Relaxed structures from a DFT study of the reaction H* + H* → H2(g) (recombinative desorption) at neighbouring atoms of two dimers in one row (Si-H and Si-H) on H-covered Si0.75Ge0.25(001)-2×1

They can include metastable forms and reference structures, such as a clean host or a free molecule. Learned potentials proposed many of the starting structures, and made any amorphous part.

A slab (Ge28H48Si84), relaxed in r2SCAN+rVV10 with the first 64 atoms held:
160
Lattice="15.5313 0 0 0 15.5313 0 0 0 22.5" pbc="T T F"
H 1.941 0.808 6.033
H 5.824 0.808 6.033
H 9.707 0.808 6.033
H 13.59 0.77 6
H 1.941 3.074 6.033
H 5.824 3.074 6.033
H 9.707 3.074 6.033
H 13.59 3.112 6
H 1.941 4.691 6.033
H 5.824 4.691 6.033
H 9.707 4.653 6
H 13.59 4.653 6
H 1.941 6.957 6.033
H 5.824 6.957 6.033
H 9.707 6.995 6
H 13.59 6.995 6
H 1.941 8.536 6
H 5.824 8.574 6.033
H 9.707 8.574 6.033
H 13.59 8.574 6.033
H 5.824 10.84 6.033
H 9.707 10.84 6.033
H 13.59 10.84 6.033
H 1.941 10.878 6
H 1.941 12.457 6.033
H 5.824 12.457 6.033
H 9.707 12.457 6.033
H 13.59 12.457 6.033
H 1.941 14.723 6.033
H 5.824 14.723 6.033
H 9.707 14.723 6.033
H 13.59 14.723 6.033
Si 1.941 1.941 7
Si 5.824 1.941 7
Si 9.707 1.941 7
Ge 13.59 1.941 7
Si 1.941 5.824 7
Si 5.824 5.824 7
Ge 9.707 5.824 7
Ge 13.59 5.824 7
Ge 1.941 9.707 7
Si 5.824 9.707 7
Si 9.707 9.707 7
Si 13.59 9.707 7
Si 1.941 13.59 7
Si 5.824 13.59 7
Si 9.707 13.59 7
Si 13.59 13.59 7
Si 0 1.941 8.373
Ge 3.883 1.941 8.373
Si 7.766 1.941 8.373
Si 11.649 1.941 8.373
Ge 0 5.824 8.373
Si 3.883 5.824 8.373
Si 7.766 5.824 8.373
Si 11.649 5.824 8.373
Si 0 9.707 8.373
Si 3.883 9.707 8.373
Si 7.766 9.707 8.373
Si 11.649 9.707 8.373
Ge 0 13.59 8.373
Ge 3.883 13.59 8.373
Si 7.766 13.59 8.373
Si 11.649 13.59 8.373
Si 7.735 0 9.731
Si 15.504 0.026 9.75
Si 3.898 3.907 9.741
Si 7.711 3.886 9.712
Si 11.694 3.883 9.711
Si 15.502 3.857 9.747
Si 0.004 7.792 9.736
Si 3.905 7.768 9.724
Si 3.894 11.625 9.734
Si 7.759 11.647 9.712
Si 11.662 11.648 9.714
Si 15.527 11.623 9.735
Ge 11.681 -0.001 9.764
Ge 7.731 7.764 9.767
Ge 11.664 7.767 9.751
Ge 3.913 15.528 9.814
Si 1.934 3.884 11.02
Ge 9.701 3.886 11.02
Si 1.952 7.769 11.019
Si 1.946 11.64 11.024
Si 9.709 11.646 11.007
Si 9.675 15.528 11.04
Si 1.904 0.006 11.064
Si 5.813 3.887 11.145
Si 9.707 7.772 11.085
Si 13.622 0.009 11.205
Si 13.585 3.846 11.16
Si 5.783 7.766 11.177
Ge 13.631 7.792 11.212
Ge 5.832 11.669 11.176
Ge 13.594 11.653 11.181
Si 5.867 15.51 11.211
Si 1.93 1.957 12.345
Si 1.925 5.824 12.33
Si 1.942 9.703 12.341
Si 1.941 13.581 12.34
Si 9.691 13.58 12.321
Si 9.705 1.922 12.356
Si 9.725 5.836 12.379
Si 9.725 9.726 12.353
Si 13.559 1.939 12.583
Ge 5.797 1.953 12.595
Ge 5.789 5.818 12.597
Ge 13.6 5.78 12.623
Ge 5.828 9.685 12.635
Si 13.6 9.729 12.645
Si 5.843 13.607 12.625
Si 13.631 13.614 12.59
Si 11.529 1.935 13.831
Si 3.727 1.972 13.846
Si 3.718 5.821 13.846
Si 0.124 9.711 13.844
Si 11.548 9.731 13.846
Si 0.124 13.577 13.841
Si 3.775 13.594 13.817
Si 7.898 13.573 13.843
Ge 11.557 13.598 13.833
Ge 7.881 1.919 13.9
Ge 0.079 1.957 13.867
Si 0.142 5.823 13.86
Si 11.532 5.802 13.869
Ge 7.884 5.856 13.904
Si 3.739 9.679 13.858
Si 7.921 9.72 13.866
Ge 3.148 0.002 15.082
Si 10.923 0.018 15.069
Si 0.74 3.913 15.099
Si 3.142 3.895 15.071
Si 10.983 3.862 15.078
Si 0.72 7.772 15.057
Si 3.127 7.752 15.065
Si 8.508 7.821 15.115
Ge 10.952 7.777 15.107
Si 0.708 11.646 15.061
Si 10.923 11.642 15.071
Ge 3.155 11.651 15.084
Si 8.515 11.654 15.066
Si 0.704 15.503 15.07
Si 8.52 15.476 15.089
Ge 8.545 3.882 15.181
H 0.179 7.771 16.449
H 11.471 0.014 16.458
H 11.569 3.84 16.451
H 0.207 3.926 16.493
H 3.702 3.896 16.455
H 3.661 7.743 16.459
H 7.98 7.839 16.511
H 11.52 7.793 16.534
H 0.169 11.645 16.453
H 3.705 11.669 16.518
H 7.981 11.664 16.461
H 11.457 11.654 16.465
H 7.999 15.449 16.487
H 0.172 15.489 16.464
H 3.705 15.527 16.513
H 8.018 3.879 16.624

A slab (Ge28H46Si84), relaxed in r2SCAN+rVV10 with the first 64 atoms held:
158
Lattice="15.5313 0 0 0 15.5313 0 0 0 22.5" pbc="T T F"
H 1.941 0.808 6.033
H 5.824 0.808 6.033
H 9.707 0.808 6.033
H 13.59 0.77 6
H 1.941 3.074 6.033
H 5.824 3.074 6.033
H 9.707 3.074 6.033
H 13.59 3.112 6
H 1.941 4.691 6.033
H 5.824 4.691 6.033
H 9.707 4.653 6
H 13.59 4.653 6
H 1.941 6.957 6.033
H 5.824 6.957 6.033
H 9.707 6.995 6
H 13.59 6.995 6
H 1.941 8.536 6
H 5.824 8.574 6.033
H 9.707 8.574 6.033
H 13.59 8.574 6.033
H 5.824 10.84 6.033
H 9.707 10.84 6.033
H 13.59 10.84 6.033
H 1.941 10.878 6
H 1.941 12.457 6.033
H 5.824 12.457 6.033
H 9.707 12.457 6.033
H 13.59 12.457 6.033
H 1.941 14.723 6.033
H 5.824 14.723 6.033
H 9.707 14.723 6.033
H 13.59 14.723 6.033
Si 1.941 1.941 7
Si 5.824 1.941 7
Si 9.707 1.941 7
Ge 13.59 1.941 7
Si 1.941 5.824 7
Si 5.824 5.824 7
Ge 9.707 5.824 7
Ge 13.59 5.824 7
Ge 1.941 9.707 7
Si 5.824 9.707 7
Si 9.707 9.707 7
Si 13.59 9.707 7
Si 1.941 13.59 7
Si 5.824 13.59 7
Si 9.707 13.59 7
Si 13.59 13.59 7
Si 0 1.941 8.373
Ge 3.883 1.941 8.373
Si 7.766 1.941 8.373
Si 11.649 1.941 8.373
Ge 0 5.824 8.373
Si 3.883 5.824 8.373
Si 7.766 5.824 8.373
Si 11.649 5.824 8.373
Si 0 9.707 8.373
Si 3.883 9.707 8.373
Si 7.766 9.707 8.373
Si 11.649 9.707 8.373
Ge 0 13.59 8.373
Ge 3.883 13.59 8.373
Si 7.766 13.59 8.373
Si 11.649 13.59 8.373
Si 7.736 0.001 9.731
Si 3.893 3.906 9.735
Si 7.709 3.885 9.707
Si 11.702 3.883 9.706
Si 15.506 3.856 9.743
Si 0.007 7.793 9.735
Si 3.907 7.771 9.724
Ge 11.673 7.77 9.749
Si 3.889 11.627 9.732
Si 7.754 11.644 9.718
Si 11.647 11.639 9.73
Si 15.524 11.624 9.735
Ge 11.685 0 9.762
Si 15.505 0.025 9.75
Ge 7.736 7.766 9.769
Ge 3.918 15.528 9.816
Si 1.935 3.883 11.02
Ge 9.704 3.865 11.006
Si 1.955 7.773 11.02
Si 1.942 11.644 11.023
Si 9.687 11.632 11.039
Si 9.679 15.517 11.033
Si 1.906 0.005 11.063
Si 5.807 3.877 11.131
Si 9.717 7.779 11.085
Si 13.624 0.005 11.205
Si 13.592 3.841 11.155
Si 5.788 7.782 11.177
Ge 13.637 7.8 11.215
Ge 5.821 11.686 11.173
Ge 13.593 11.659 11.182
Si 5.872 15.505 11.217
Si 1.932 1.956 12.344
Si 1.928 5.825 12.326
Si 9.755 5.829 12.349
Si 1.94 9.708 12.34
Si 1.943 13.583 12.343
Si 9.68 13.581 12.326
Si 9.708 1.912 12.352
Si 9.732 9.693 12.419
Si 13.562 1.937 12.581
Ge 5.797 1.954 12.593
Ge 5.76 5.817 12.561
Ge 13.622 5.777 12.608
Ge 5.816 9.706 12.636
Si 13.609 9.741 12.649
Si 5.865 13.609 12.642
Si 13.622 13.616 12.597
Si 11.532 1.925 13.826
Si 3.728 1.97 13.845
Si 3.716 5.822 13.847
Ge 7.857 5.822 13.845
Si 11.559 5.789 13.848
Si 0.129 9.718 13.848
Si 0.121 13.579 13.839
Si 3.783 13.596 13.814
Ge 11.544 13.584 13.834
Ge 7.883 1.918 13.895
Ge 0.081 1.956 13.867
Si 0.15 5.823 13.86
Si 3.732 9.69 13.859
Si 11.58 9.787 13.878
Si 7.854 9.908 13.945
Si 7.919 13.526 13.864
Si 8.616 7.882 14.697
Ge 3.151 0 15.081
Si 10.915 0.012 15.064
Si 0.744 3.911 15.099
Si 3.145 3.893 15.071
Si 11.002 3.862 15.068
Si 0.724 7.775 15.056
Si 3.132 7.758 15.062
Ge 11.018 7.785 15.06
Si 0.709 11.653 15.066
Ge 3.155 11.66 15.091
Si 10.846 11.664 15.104
Si 0.707 15.502 15.07
Si 8.511 15.466 15.079
Ge 8.569 3.886 15.169
Si 8.421 11.725 15.33
H 11.578 3.852 16.445
H 0.187 7.769 16.449
H 11.501 11.687 16.447
H 3.707 -0.001 16.512
H 11.467 0.019 16.451
H 0.211 3.929 16.493
H 3.706 3.897 16.454
H 3.666 7.745 16.456
H 0.164 11.65 16.455
H 3.708 11.671 16.523
H 0.175 15.492 16.464
H 7.998 15.463 16.482
H 8.019 3.939 16.602
H 11.367 7.751 16.553

A slab (Ge28H46Si84), relaxed in r2SCAN+rVV10 with the first 64 atoms held:
158
Lattice="15.5313 0 0 0 15.5313 0 0 0 22.5" pbc="T T F"
H 1.941 0.808 6.033
H 5.824 0.808 6.033
H 9.707 0.808 6.033
H 13.59 0.77 6
H 1.941 3.074 6.033
H 5.824 3.074 6.033
H 9.707 3.074 6.033
H 13.59 3.112 6
H 1.941 4.691 6.033
H 5.824 4.691 6.033
H 9.707 4.653 6
H 13.59 4.653 6
H 1.941 6.957 6.033
H 5.824 6.957 6.033
H 9.707 6.995 6
H 13.59 6.995 6
H 1.941 8.536 6
H 5.824 8.574 6.033
H 9.707 8.574 6.033
H 13.59 8.574 6.033
H 5.824 10.84 6.033
H 9.707 10.84 6.033
H 13.59 10.84 6.033
H 1.941 10.878 6
H 1.941 12.457 6.033
H 5.824 12.457 6.033
H 9.707 12.457 6.033
H 13.59 12.457 6.033
H 1.941 14.723 6.033
H 5.824 14.723 6.033
H 9.707 14.723 6.033
H 13.59 14.723 6.033
Si 1.941 1.941 7
Si 5.824 1.941 7
Si 9.707 1.941 7
Ge 13.59 1.941 7
Si 1.941 5.824 7
Si 5.824 5.824 7
Ge 9.707 5.824 7
Ge 13.59 5.824 7
Ge 1.941 9.707 7
Si 5.824 9.707 7
Si 9.707 9.707 7
Si 13.59 9.707 7
Si 1.941 13.59 7
Si 5.824 13.59 7
Si 9.707 13.59 7
Si 13.59 13.59 7
Si 0 1.941 8.373
Ge 3.883 1.941 8.373
Si 7.766 1.941 8.373
Si 11.649 1.941 8.373
Ge 0 5.824 8.373
Si 3.883 5.824 8.373
Si 7.766 5.824 8.373
Si 11.649 5.824 8.373
Si 0 9.707 8.373
Si 3.883 9.707 8.373
Si 7.766 9.707 8.373
Si 11.649 9.707 8.373
Ge 0 13.59 8.373
Ge 3.883 13.59 8.373
Si 7.766 13.59 8.373
Si 11.649 13.59 8.373
Si 7.736 0 9.73
Si 15.505 0.026 9.749
Si 3.897 3.907 9.74
Si 7.712 3.886 9.711
Si 11.697 3.883 9.709
Si 15.503 3.856 9.746
Si 0.004 7.792 9.735
Si 3.904 7.768 9.723
Si 3.894 11.625 9.734
Si 7.761 11.646 9.714
Si 11.659 11.647 9.717
Si 15.527 11.623 9.735
Ge 11.684 -0.001 9.762
Ge 7.732 7.765 9.769
Ge 11.662 7.768 9.754
Ge 3.913 15.528 9.813
Si 9.678 -0.001 11.035
Si 1.934 3.883 11.02
Ge 9.703 3.885 11.018
Si 1.952 7.769 11.019
Si 1.945 11.639 11.024
Si 9.706 11.644 11.016
Si 1.904 0.006 11.064
Si 5.812 3.884 11.142
Si 9.705 7.777 11.095
Si 13.625 0.01 11.203
Si 13.587 3.845 11.158
Si 5.783 7.765 11.175
Ge 13.632 7.791 11.213
Ge 5.831 11.669 11.175
Ge 13.595 11.653 11.181
Si 5.866 15.511 11.208
Si 1.93 1.957 12.345
Si 1.924 5.824 12.329
Si 1.94 9.703 12.341
Si 1.941 13.581 12.34
Si 9.694 13.584 12.319
Si 9.707 1.922 12.353
Si 9.73 5.837 12.379
Si 9.727 9.728 12.379
Si 13.56 1.939 12.582
Ge 5.797 1.952 12.594
Ge 5.782 5.816 12.592
Ge 13.603 5.777 12.621
Ge 5.818 9.684 12.633
Si 13.604 9.729 12.645
Si 5.839 13.607 12.62
Si 13.634 13.616 12.587
Si 11.53 1.934 13.829
Si 3.727 1.971 13.845
Si 3.717 5.82 13.846
Si 0.125 9.711 13.845
Si 0.124 13.578 13.84
Si 3.774 13.594 13.817
Si 7.891 13.581 13.834
Ge 11.562 13.603 13.83
Ge 7.883 1.917 13.895
Ge 0.079 1.957 13.868
Si 0.142 5.822 13.86
Ge 7.876 5.846 13.896
Si 11.537 5.796 13.868
Si 3.734 9.678 13.859
Si 7.894 9.712 13.883
Si 11.562 9.732 13.856
Si 8.533 11.659 15.007
Ge 3.149 0.002 15.082
Si 10.923 0.019 15.068
Si 0.741 3.912 15.1
Si 3.142 3.894 15.072
Si 10.983 3.859 15.077
Si 0.719 7.771 15.058
Si 3.126 7.751 15.066
Si 8.519 7.806 15.085
Ge 10.965 7.772 15.106
Si 0.707 11.647 15.062
Si 10.929 11.648 15.067
Ge 3.155 11.651 15.086
Si 0.705 15.503 15.07
Si 8.521 15.477 15.087
Ge 8.545 3.876 15.177
H 0.179 7.769 16.45
H 11.471 0.016 16.457
H 11.567 3.837 16.45
H 0.209 3.925 16.494
H 3.703 3.895 16.455
H 3.661 7.742 16.46
H 11.525 7.78 16.536
H 0.167 11.647 16.453
H 3.705 11.669 16.519
H 11.452 11.671 16.464
H 0.173 15.488 16.464
H 3.705 15.526 16.513
H 7.996 15.452 16.484
H 8.014 3.876 16.618

A slab (Ge28H46Si84), relaxed in r2SCAN+rVV10 with the first 64 atoms held:
158
Lattice="15.5313 0 0 0 15.5313 0 0 0 22.5" pbc="T T F"
H 1.941 0.808 6.033
H 5.824 0.808 6.033
H 9.707 0.808 6.033
H 13.59 0.77 6
H 1.941 3.074 6.033
H 5.824 3.074 6.033
H 9.707 3.074 6.033
H 13.59 3.112 6
H 1.941 4.691 6.033
H 5.824 4.691 6.033
H 9.707 4.653 6
H 13.59 4.653 6
H 1.941 6.957 6.033
H 5.824 6.957 6.033
H 9.707 6.995 6
H 13.59 6.995 6
H 1.941 8.536 6
H 5.824 8.574 6.033
H 9.707 8.574 6.033
H 13.59 8.574 6.033
H 5.824 10.84 6.033
H 9.707 10.84 6.033
H 13.59 10.84 6.033
H 1.941 10.878 6
H 1.941 12.457 6.033
H 5.824 12.457 6.033
H 9.707 12.457 6.033
H 13.59 12.457 6.033
H 1.941 14.723 6.033
H 5.824 14.723 6.033
H 9.707 14.723 6.033
H 13.59 14.723 6.033
Si 1.941 1.941 7
Si 5.824 1.941 7
Si 9.707 1.941 7
Ge 13.59 1.941 7
Si 1.941 5.824 7
Si 5.824 5.824 7
Ge 9.707 5.824 7
Ge 13.59 5.824 7
Ge 1.941 9.707 7
Si 5.824 9.707 7
Si 9.707 9.707 7
Si 13.59 9.707 7
Si 1.941 13.59 7
Si 5.824 13.59 7
Si 9.707 13.59 7
Si 13.59 13.59 7
Si 0 1.941 8.373
Ge 3.883 1.941 8.373
Si 7.766 1.941 8.373
Si 11.649 1.941 8.373
Ge 0 5.824 8.373
Si 3.883 5.824 8.373
Si 7.766 5.824 8.373
Si 11.649 5.824 8.373
Si 0 9.707 8.373
Si 3.883 9.707 8.373
Si 7.766 9.707 8.373
Si 11.649 9.707 8.373
Ge 0 13.59 8.373
Ge 3.883 13.59 8.373
Si 7.766 13.59 8.373
Si 11.649 13.59 8.373
Si 7.734 0.001 9.725
Si 15.508 0.026 9.746
Si 3.901 3.907 9.744
Si 7.711 3.885 9.713
Si 11.696 3.882 9.71
Si 15.501 3.856 9.747
Si -0.001 7.79 9.735
Si 3.898 7.766 9.721
Si 0 11.622 9.734
Si 3.898 11.621 9.734
Si 7.765 11.645 9.714
Si 11.671 11.645 9.71
Ge 11.691 -0.001 9.758
Ge 7.723 7.768 9.773
Ge 11.645 7.779 9.772
Ge 3.908 15.529 9.807
Si 9.681 0.023 11.02
Si 1.935 3.883 11.019
Ge 9.702 3.902 11.017
Si 1.947 7.763 11.018
Si 1.949 11.635 11.024
Si 9.721 11.646 11.004
Si 1.904 0.006 11.064
Si 9.678 7.797 11.127
Si 13.63 0.012 11.2
Si 13.585 3.849 11.161
Si 5.816 3.888 11.15
Si 5.77 7.744 11.175
Ge 13.63 7.782 11.213
Ge 5.838 11.648 11.177
Ge 13.601 11.642 11.181
Si 5.86 15.515 11.196
Si 1.931 1.956 12.344
Si 1.924 5.821 12.332
Si 1.941 9.697 12.339
Si 1.945 13.578 12.337
Si 9.722 13.597 12.282
Si 9.707 1.934 12.352
Si 9.713 5.842 12.39
Si 9.734 9.779 12.432
Ge 5.799 1.946 12.593
Si 13.561 1.939 12.581
Ge 5.811 5.81 12.615
Ge 13.587 5.777 12.634
Ge 5.817 9.658 12.638
Si 13.612 9.715 12.646
Si 5.821 13.603 12.59
Si 13.652 13.613 12.574
Si 11.531 1.939 13.827
Si 3.729 1.97 13.843
Si 3.724 5.817 13.841
Si 0.13 9.702 13.847
Si 0.132 13.574 13.839
Si 3.775 13.591 13.817
Si 7.882 13.582 13.773
Ge 11.582 13.605 13.808
Ge 7.884 1.902 13.897
Ge 0.081 1.956 13.867
Si 0.137 5.819 13.859
Si 11.516 5.813 13.879
Ge 7.902 5.904 13.932
Si 3.732 9.664 13.859
Si 11.59 9.674 13.881
Si 7.848 9.499 13.968
Si 8.627 11.549 14.617
Si 10.975 11.626 15.019
Ge 3.152 0.002 15.08
Si 10.939 0.011 15.057
Si 0.743 3.91 15.099
Si 3.144 3.894 15.069
Si 10.969 3.862 15.075
Si 3.127 7.74 15.07
Si 0.721 7.763 15.061
Ge 10.879 7.757 15.15
Si 0.713 11.641 15.059
Ge 3.162 11.643 15.081
Si 8.54 15.445 15.075
Si 0.707 15.501 15.068
Ge 8.528 3.881 15.168
Si 8.399 7.742 15.435
H 11.56 3.83 16.446
H 11.479 15.526 16.449
H 0.21 3.92 16.493
H 3.705 3.891 16.453
H 3.665 7.736 16.462
H 0.176 7.767 16.451
H 11.581 7.768 16.52
H 0.176 11.645 16.451
H 3.711 11.665 16.515
H 11.297 11.704 16.473
H 8.004 15.384 16.466
H 0.176 15.482 16.462
H 3.708 15.522 16.511
H 8.018 3.848 16.618
